Relaxed surfaces of Ag2GeTe2Se (Cmc21)

Miller indices refer to the conventional cell with roughly a = 13.3 Å, b = 7.6 Å, c = 7.2 Å. A slab's termination, or an adsorbate's site, needn't be the most stable one. Unless it was free, the lattice is the bulk crystal's, which may come from another functional.

A (100) slab (8 Ag, 4 Ge, 4 Se and 8 Te atoms), relaxed in r2SCAN+rVV10:
24
Lattice="7.0212 0 0 0 7.4818 0 0 0 25.2361" pbc="T T F"
Te 0.78 1.54 7.182
Te 4.291 5.942 7.182
Ag 3.184 0.743 8.163
Ag 6.695 6.739 8.163
Se 4.653 2.636 9.327
Se 1.142 4.846 9.327
Ge 0.157 2.625 9.379
Ge 3.667 4.857 9.379
Ag 3.58 1.232 11.267
Ag 0.07 6.25 11.267
Te 0.854 1.399 11.51
Te 4.365 6.083 11.51
Te 4.365 2.342 13.726
Te 0.854 5.14 13.726
Ag 0.07 2.509 13.969
Ag 3.58 4.973 13.969
Se 1.142 1.105 15.909
Ge 3.667 1.116 15.857
Ge 0.157 6.366 15.857
Se 4.653 6.376 15.909
Ag 6.695 2.998 17.073
Ag 3.184 4.484 17.073
Te 4.291 2.201 18.054
Te 0.78 5.281 18.054

A (110) slab (8 Ag, 4 Ge, 4 Se and 8 Te atoms), relaxed in r2SCAN+rVV10:
24
Lattice="7.0212 0 0 0 7.5696 0 0 0 25.4664" pbc="T T F"
Se 1.085 6.121 7.041
Te 4.301 1.133 7.09
Ge 3.172 6.608 7.807
Ag 6.776 0.536 8.126
Te 4.41 4.971 9.264
Ag 0.117 5.394 9.365
Ag 3.508 2.299 9.495
Te 0.773 2.605 9.652
Ag 3.647 6.374 11.532
Se 4.622 1.279 11.722
Ge 0.141 1.344 11.776
Te 0.9 6.47 11.767
Se 1.112 2.418 13.745
Ge 3.652 2.354 13.69
Te 4.41 4.797 13.7
Ag 0.136 4.893 13.935
Te 4.283 1.093 15.815
Ag 7.018 1.399 15.972
Ag 3.628 5.873 16.102
Te 0.899 6.296 16.202
Ag 3.266 3.161 17.34
Ge 6.682 4.66 17.659
Te 0.79 2.565 18.376
Se 4.596 5.146 18.426

A (201) slab (12 Ag, 6 Ge, 6 Se and 12 Te atoms), relaxed in r2SCAN+rVV10 with the first 14 atoms held:
36
Lattice="7.4818 0 0 3.7409 9.623 0 0 0 28.4401" pbc="T T F"
Te 6.068 3.45 11.637
Ge 6.365 9.573 12.001
Se 8.604 8.86 12.67
Ag 4.968 5.698 12.903
Te 2.327 5.04 13.334
Ag 6.255 1.361 13.409
Te 1.414 0.889 14.038
Ge 8.599 7.012 14.402
Se 6.36 6.298 15.071
Ag 2.514 3.137 15.304
Te 5.155 2.479 15.734
Ag 4.968 8.422 15.81
Te 9.809 7.95 16.439
Ge 6.365 4.45 16.803
Ge 1.846 4.245 8.207
Se 4.304 4.431 8.153
Te 6.051 0.823 8.291
Te 8.684 6.651 8.71
Ag 6.118 6.008 9.263
Ag 8.075 2.288 9.366
Ge 4.778 2.583 9.586
Ag 9.931 8.718 10.395
Se 2.733 2.072 10.811
Ag 8.341 4.88 10.922
Te 4.932 7.72 10.996
Se 8.607 3.773 17.4
Ag 4.985 0.653 17.813
Te 6.126 9.449 18.243
Ag 9.468 6.127 18.492
Te 4.94 5.646 18.569
Ge 1.083 1.856 19.031
Ag 4.957 3.151 19.648
Se 6.514 1.171 19.896
Ag 7.037 5.457 20.15
Te 2.535 2.881 21.006
Te 9.431 5.578 21.214
